Relaxed crystal structures

TaRu3 (Pm-3m), relaxed in PBEsol:
{"group": "Pm-3m", "cell": {"a": 3.854}, "sites": [["Ta", "1a", 0, 0, 0], ["Ru", "3c", 0, 0.5, 0.5]]}
